Relaxed structures from a DFT study of these cases:
- the reaction Hthd → thd* + H* (by O-H scission, opening one of the surface's Si-O bonds; Hthd = 2,2,6,6-tetramethyl-3,5-heptanedione (enol)) on amorphous SiO2 with 4.1 OH per nm²
- the reaction OH* + Hthd → thd* + H2O (Hthd = 2,2,6,6-tetramethyl-3,5-heptanedione (enol)) on amorphous SiO2 with 4.1 OH per nm²
- 2,2,6,6-tetramethyl-3,5-heptanedione (enol) adsorbed on amorphous SiO2 with 4.1 OH per nm²

They can include metastable forms and reference structures, such as a clean host or a free molecule. Learned potentials proposed many of the starting structures, and made any amorphous part.

A slab (C11H30O61Si29), relaxed in r2SCAN+rVV10 with the first 34 atoms held:
131
Lattice="12.0481 0 0 -0.1842 12.0409 0 0 0 32.5" pbc="T T F"
H 6.495 8.504 6
H 1.397 2.37 6.221
H 5.891 4.253 6.189
H 11.44 11.547 6.236
O 0.269 11.59 6.618
O 0.771 2.226 6.933
O 8.161 3.645 7.092
H 10.634 4.226 7.212
Si 6.606 3.958 7.436
Si 6.571 8.685 7.449
Si 0.771 0.764 7.654
O 7.192 10.182 7.744
H 2.94 4.14 7.884
Si 9.444 3.98 8.027
O 5.941 2.668 8.148
O 7.549 7.546 8.092
O 5.076 8.57 8.086
O 2.237 0.405 8.21
O 6.488 5.182 8.481
O 9.145 0.083 8.704
O 11.695 0.874 8.784
O 9.067 5.368 8.81
O 3.884 10.753 8.875
O 9.703 2.679 8.951
Si 7.654 6.183 8.968
Si 7.948 10.878 9
Si 3.326 0.06 9.346
Si 10.2 1.178 9.301
Si 4.285 9.267 9.312
O 8.806 9.659 9.647
O 2.968 8.441 9.835
O 6.863 11.426 10.101
O 5.329 9.28 10.562
O 2.308 11.819 10.685
Si 3.01 4.288 9.328
O 3.022 5.885 9.447
O 4.474 1.161 9.66
Si 5.364 2.514 9.667
O 4.377 3.74 9.992
O 1.797 3.582 10.144
O 7.324 6.418 10.537
Si 2.853 7.014 10.557
O 6.534 2.626 10.796
O 10.346 1.097 10.903
O 1.397 6.78 11.236
Si 9.191 9.475 11.218
O 10.672 10.007 11.516
O 11.727 3.271 11.562
O 4.132 7.023 11.568
Si 1.295 3.306 11.665
O 8.999 7.963 11.716
Si 7.1 11.493 11.705
O 9.038 3.178 11.795
Si 10.448 2.359 11.926
Si 4.961 8.393 11.907
O 7.955 0.864 12.036
Si 7.599 2.437 12.006
Si 7.659 7.077 11.968
Si 2.011 0.28 12.141
O 8.172 10.363 12.109
O 1.953 1.913 12.215
O 0.335 11.782 12.373
O 6.405 7.987 12.493
O 1.711 4.579 12.613
Si 1.174 6.121 12.705
O 5.858 11.323 12.728
O 3.972 9.251 12.848
Si 11.42 10.584 12.824
O 7.952 6.044 13.168
O 11.714 6.141 13.301
O 2.761 11.613 13.269
O 10.714 1.813 13.413
O 0.201 9.322 13.398
O 7.076 2.764 13.502
O 1.968 7.184 13.658
O 10.376 11.249 13.901
Si 3.364 10.264 13.952
H 3.332 3.086 14.233
Si 1.167 8.429 14.356
H 7.986 10.364 14.442
Si 5.942 11.273 14.38
Si 10.25 0.711 14.484
Si 8.274 6.43 14.73
O 8.7 0.979 14.788
Si 11.211 6.544 14.819
O 9.73 7.176 14.751
Si 7.331 1.874 14.863
O 2.279 9.477 14.876
O 7.123 10.261 14.862
O 4.559 10.674 14.942
O 6.201 0.724 14.957
H 3.797 1.678 15.207
C 3.664 2.761 15.219
H 2.1 5.001 15.249
H 7.024 8.274 15.153
O 0.457 3.056 15.36
H 4.636 3.213 15.431
O 7.136 7.344 15.395
O 0.18 7.691 15.412
H 11.747 4.466 15.606
O 8.416 5.067 15.607
H 9.348 4.891 15.848
O 11.134 5.235 15.759
O 10.973 0.879 15.927
C 1.355 2.474 15.979
H 11.066 9.829 16.047
H 7.564 3.708 16.059
O 7.229 2.791 16.163
C 2.46 4.707 16.233
C 2.666 3.196 16.306
C 1.212 1.106 16.45
H 3.41 5.215 16.404
C 0.034 0.436 16.54
H 9.701 10.75 16.7
C 10.669 10.308 16.94
H 2.048 0.678 16.979
H 1.744 5.054 16.981
H 1.445 10.265 17.126
C 11.638 11.346 17.518
H 3.576 1.797 17.733
C 3.227 2.829 17.685
H 10.5 9.527 17.683
H 4.091 3.463 17.894
C 0.878 10.66 17.97
H 10.226 0.481 18.445
H 2.489 2.986 18.475
H 1.522 11.336 18.535
H 0.625 9.826 18.626
C 10.961 12.014 18.736
H 11.814 0.697 19.204
H 10.713 11.245 19.47

A slab (C11H30O61Si29), relaxed in r2SCAN+rVV10 with the first 34 atoms held:
131
Lattice="12.0481 0 0 -0.1842 12.0409 0 0 0 32.5" pbc="T T F"
H 6.495 8.504 6
H 1.397 2.37 6.221
H 5.891 4.253 6.189
H 11.44 11.547 6.236
O 0.269 11.59 6.618
O 0.771 2.226 6.933
O 8.161 3.645 7.092
H 10.634 4.226 7.212
Si 6.606 3.958 7.436
Si 6.571 8.685 7.449
Si 0.771 0.764 7.654
O 7.192 10.182 7.744
H 2.94 4.14 7.884
Si 9.444 3.98 8.027
O 5.941 2.668 8.148
O 7.549 7.546 8.092
O 5.076 8.57 8.086
O 2.237 0.405 8.21
O 6.488 5.182 8.481
O 9.145 0.083 8.704
O 11.695 0.874 8.784
O 9.067 5.368 8.81
O 3.884 10.753 8.875
O 9.703 2.679 8.951
Si 7.654 6.183 8.968
Si 7.948 10.878 9
Si 3.326 0.06 9.346
Si 10.2 1.178 9.301
Si 4.285 9.267 9.312
O 8.806 9.659 9.647
O 2.968 8.441 9.835
O 6.863 11.426 10.101
O 5.329 9.28 10.562
O 2.308 11.819 10.685
Si 3.006 4.285 9.329
O 3.012 5.882 9.451
O 4.473 1.161 9.661
Si 5.363 2.516 9.666
O 4.376 3.741 9.991
O 1.797 3.571 10.145
O 7.325 6.419 10.537
Si 2.851 7.015 10.559
O 6.537 2.636 10.79
O 10.348 1.096 10.904
O 1.398 6.787 11.245
Si 9.194 9.477 11.218
O 10.678 10.003 11.511
O 11.734 3.261 11.575
O 4.134 7.022 11.566
Si 1.302 3.3 11.669
O 8.998 7.965 11.717
Si 7.101 11.494 11.704
O 9.044 3.178 11.799
Si 10.451 2.352 11.932
Si 4.961 8.393 11.907
O 7.952 0.869 12.024
Si 7.6 2.442 12
Si 7.659 7.079 11.969
Si 2.015 0.278 12.144
O 8.178 10.368 12.109
O 1.964 1.911 12.226
O 0.339 11.78 12.376
O 6.405 7.989 12.493
O 1.717 4.579 12.608
Si 1.179 6.119 12.71
O 5.86 11.323 12.728
O 3.971 9.249 12.849
Si 11.427 10.577 12.82
O 7.952 6.047 13.17
O 11.718 6.136 13.305
O 2.764 11.611 13.271
O 10.712 1.801 13.42
O 0.211 9.315 13.391
O 7.07 2.768 13.493
O 1.973 7.176 13.67
O 10.382 11.236 13.898
Si 3.365 10.261 13.955
Si 1.171 8.426 14.358
Si 5.938 11.279 14.38
Si 10.233 0.693 14.478
H 7.987 10.382 14.454
O 8.675 0.948 14.748
H 3.661 2.437 14.736
Si 8.275 6.436 14.73
O 9.733 7.176 14.75
Si 7.326 1.869 14.848
Si 11.214 6.543 14.82
O 6.181 0.735 14.949
O 2.28 9.476 14.88
O 7.122 10.271 14.868
O 4.561 10.668 14.945
H 2.457 4.656 14.952
H 7.029 8.285 15.149
O 0.423 3.024 15.418
O 7.142 7.356 15.396
O 0.178 7.694 15.414
H 11.74 4.46 15.617
O 8.414 5.075 15.612
C 3.749 2.407 15.825
O 11.138 5.238 15.766
O 10.908 0.852 15.944
H 9.346 4.899 15.854
H 7.584 3.704 16.042
C 2.566 4.597 16.033
H 10.971 9.802 16.034
H 3.813 1.361 16.129
C 1.288 2.438 16.075
H 4.687 2.886 16.108
O 7.265 2.782 16.154
H 3.509 5.075 16.304
C 1.123 1.07 16.545
C 2.58 3.144 16.494
H 1.755 5.162 16.5
C 11.994 0.398 16.59
H 9.599 10.726 16.668
C 10.557 10.271 16.924
H 1.943 0.642 17.099
H 1.328 10.21 17.16
C 11.52 11.292 17.541
H 10.363 9.482 17.651
C 2.74 3.101 18.022
C 0.747 10.587 18.002
H 3.639 3.655 18.3
H 2.848 2.085 18.403
H 10.098 0.419 18.457
H 1.886 3.566 18.52
H 0.477 9.739 18.633
H 1.384 11.244 18.596
C 10.823 11.939 18.758
H 11.67 0.608 19.255
H 10.553 11.157 19.471

A slab (H12O60Si29), relaxed in r2SCAN+rVV10 with the first 34 atoms held:
101
Lattice="12.0481 0 0 -0.1842 12.0409 0 0 0 32.5" pbc="T T F"
H 6.495 8.504 6
H 1.397 2.37 6.221
H 5.891 4.253 6.189
H 11.44 11.547 6.236
O 0.269 11.591 6.618
O 0.771 2.226 6.933
O 8.161 3.645 7.092
H 10.633 4.226 7.212
Si 6.606 3.958 7.436
Si 6.571 8.685 7.449
Si 0.771 0.764 7.654
O 7.192 10.182 7.744
H 2.94 4.14 7.884
Si 9.444 3.98 8.027
O 5.941 2.668 8.148
O 7.549 7.546 8.092
O 5.076 8.57 8.086
O 2.237 0.405 8.21
O 6.488 5.182 8.481
O 9.145 0.083 8.704
O 11.695 0.874 8.784
O 9.067 5.368 8.81
O 3.884 10.753 8.875
O 9.703 2.679 8.951
Si 7.654 6.183 8.968
Si 7.948 10.878 9.001
Si 3.326 0.06 9.347
Si 10.2 1.178 9.301
Si 4.285 9.267 9.312
O 8.806 9.659 9.647
O 2.968 8.441 9.835
O 6.863 11.426 10.101
O 5.329 9.28 10.562
O 2.308 11.819 10.685
Si 3.008 4.293 9.329
O 2.997 5.889 9.465
O 4.471 1.167 9.662
Si 5.363 2.519 9.669
O 4.38 3.751 9.985
O 1.804 3.578 10.148
O 7.339 6.416 10.544
Si 2.844 7.022 10.575
O 6.524 2.646 10.81
O 10.355 1.091 10.9
Si 9.192 9.482 11.218
O 1.401 6.793 11.285
O 10.683 9.996 11.487
O 11.74 3.263 11.566
O 4.127 7.03 11.579
O 9.056 3.193 11.746
Si 1.307 3.301 11.668
O 9.003 7.971 11.733
Si 7.105 11.501 11.707
Si 10.453 2.358 11.912
Si 4.958 8.402 11.91
O 7.967 0.878 12.006
Si 7.624 2.451 11.989
Si 7.66 7.09 11.973
Si 2.009 0.28 12.138
O 8.175 10.373 12.102
O 1.965 1.912 12.222
O 0.327 11.792 12.342
O 6.403 7.997 12.482
O 1.709 4.565 12.633
Si 1.168 6.103 12.74
O 5.858 11.367 12.735
Si 11.455 10.557 12.787
O 3.976 9.258 12.86
O 7.941 6.081 13.202
O 11.701 6.113 13.333
O 0.277 9.299 13.307
O 2.739 11.606 13.271
O 10.685 1.816 13.408
O 7.19 2.775 13.517
O 1.952 7.135 13.737
O 10.432 11.185 13.893
Si 3.354 10.267 13.962
Si 1.157 8.432 14.359
Si 5.915 11.36 14.388
Si 10.316 0.647 14.458
O 8.727 0.801 14.738
Si 7.456 1.842 14.845
Si 8.148 6.51 14.768
Si 11.299 6.431 14.901
O 2.28 9.466 14.886
O 7.131 10.407 14.908
O 4.55 10.719 14.935
H 7.997 10.832 14.891
O 6.204 0.82 14.953
O 9.733 6.705 14.99
H 7.297 8.695 15.008
O 7.295 7.758 15.275
O 0.099 7.755 15.392
O 7.597 5.307 15.735
O 11.199 0.788 15.802
O 11.653 5.163 15.848
H 7.676 3.708 16.014
O 7.638 2.737 16.15
H 11.095 1.587 16.323
H 0.45 5.168 16.302
H 6.933 5.633 16.349

A slab (C11H32O62Si29), relaxed in r2SCAN+rVV10 with the first 34 atoms held:
134
Lattice="12.0481 0 0 -0.1842 12.0409 0 0 0 32.5" pbc="T T F"
H 6.495 8.504 6
H 1.397 2.37 6.221
H 5.891 4.253 6.189
H 11.44 11.547 6.236
O 0.269 11.59 6.618
O 0.771 2.226 6.933
O 8.161 3.645 7.092
H 10.634 4.226 7.212
Si 6.606 3.958 7.436
Si 6.571 8.685 7.449
Si 0.771 0.764 7.654
O 7.192 10.182 7.744
H 2.94 4.14 7.884
Si 9.444 3.98 8.027
O 5.941 2.668 8.148
O 7.549 7.546 8.092
O 5.076 8.57 8.086
O 2.237 0.405 8.21
O 6.488 5.182 8.481
O 9.145 0.083 8.704
O 11.695 0.874 8.784
O 9.067 5.368 8.81
O 3.884 10.753 8.875
O 9.703 2.679 8.951
Si 7.654 6.183 8.968
Si 7.948 10.878 9.001
Si 3.326 0.06 9.347
Si 10.2 1.178 9.301
Si 4.285 9.267 9.312
O 8.806 9.659 9.647
O 2.968 8.441 9.835
O 6.863 11.426 10.101
O 5.329 9.28 10.562
O 2.308 11.819 10.685
Si 2.997 4.288 9.335
O 2.922 5.878 9.515
O 4.461 1.174 9.66
Si 5.351 2.525 9.66
O 4.388 3.771 9.976
O 1.822 3.516 10.14
O 7.34 6.403 10.549
Si 2.827 7.035 10.608
O 6.52 2.629 10.79
O 10.345 1.072 10.892
Si 9.194 9.486 11.229
O 1.407 6.882 11.368
O 11.714 3.287 11.485
O 4.135 7.026 11.583
O 10.665 9.997 11.612
O 9.045 3.175 11.715
Si 1.28 3.294 11.654
O 9.006 7.966 11.712
Si 7.098 11.499 11.705
Si 10.462 2.358 11.875
Si 4.971 8.394 11.9
O 7.956 0.873 12.035
Si 7.608 2.44 11.97
Si 7.666 7.093 11.972
O 8.156 10.363 12.101
Si 2.011 0.25 12.156
O 1.868 1.879 12.229
O 6.411 7.998 12.482
O 0.409 11.619 12.489
O 1.676 4.578 12.596
Si 1.044 6.092 12.747
O 5.848 11.372 12.726
O 3.999 9.253 12.846
Si 11.387 10.523 12.964
O 11.517 5.959 13.077
O 7.95 6.117 13.228
O 2.858 11.666 13.246
O 10.789 1.759 13.315
O 7.17 2.849 13.475
H 9.175 4.29 13.488
O 0.004 9.213 13.648
O 1.648 7.081 13.897
Si 3.416 10.3 13.926
O 10.379 11.259 14.024
O 9.835 4.163 14.181
Si 5.946 11.412 14.376
Si 10.329 0.775 14.488
Si 10.796 5.445 14.465
Si 1.111 8.463 14.559
O 8.75 0.999 14.767
Si 7.418 1.959 14.841
Si 8.207 6.596 14.796
O 2.313 9.512 14.801
O 6.205 0.882 14.91
H 7.454 8.847 14.936
O 7.214 10.529 14.893
O 4.61 10.712 14.929
H 8.065 10.984 14.856
O 9.816 6.65 14.978
O 7.454 7.923 15.246
O 11.841 4.922 15.554
O 11.224 1.055 15.802
O 7.566 5.461 15.789
H 0.595 5.399 15.874
H 11.376 1.983 16.01
H 7.604 3.826 16.026
O 0.421 8.09 15.979
O 7.421 2.869 16.145
H 6.708 5.711 16.15
H 4.584 5.156 16.193
H 4.717 7.691 16.301
H 0.24 10.776 16.267
O 2.108 5.811 16.43
H 10.317 9.179 16.442
C 4.547 5.116 17.284
C 2.499 6.543 17.336
C 0.706 8.29 17.284
C 0.368 10.724 17.348
C 4.717 7.617 17.391
H 3.967 4.229 17.543
C 10.448 9.177 17.524
H 1.423 10.883 17.579
H 5.553 4.977 17.689
H 5.757 7.544 17.72
H 4.299 8.543 17.79
H 11.834 11.54 17.774
C 3.928 6.384 17.865
C 1.67 7.592 17.92
H 10.065 8.228 17.906
C -0.126 9.383 17.913
H 9.852 9.987 17.949
H 1.883 7.88 18.937
C 3.952 6.307 19.397
C -0.001 9.402 19.435
H 4.975 6.118 19.729
H 3.323 5.493 19.766
H 1.013 9.647 19.757
H 11.384 10.169 19.836
H 3.627 7.237 19.865
H 11.763 8.443 19.873
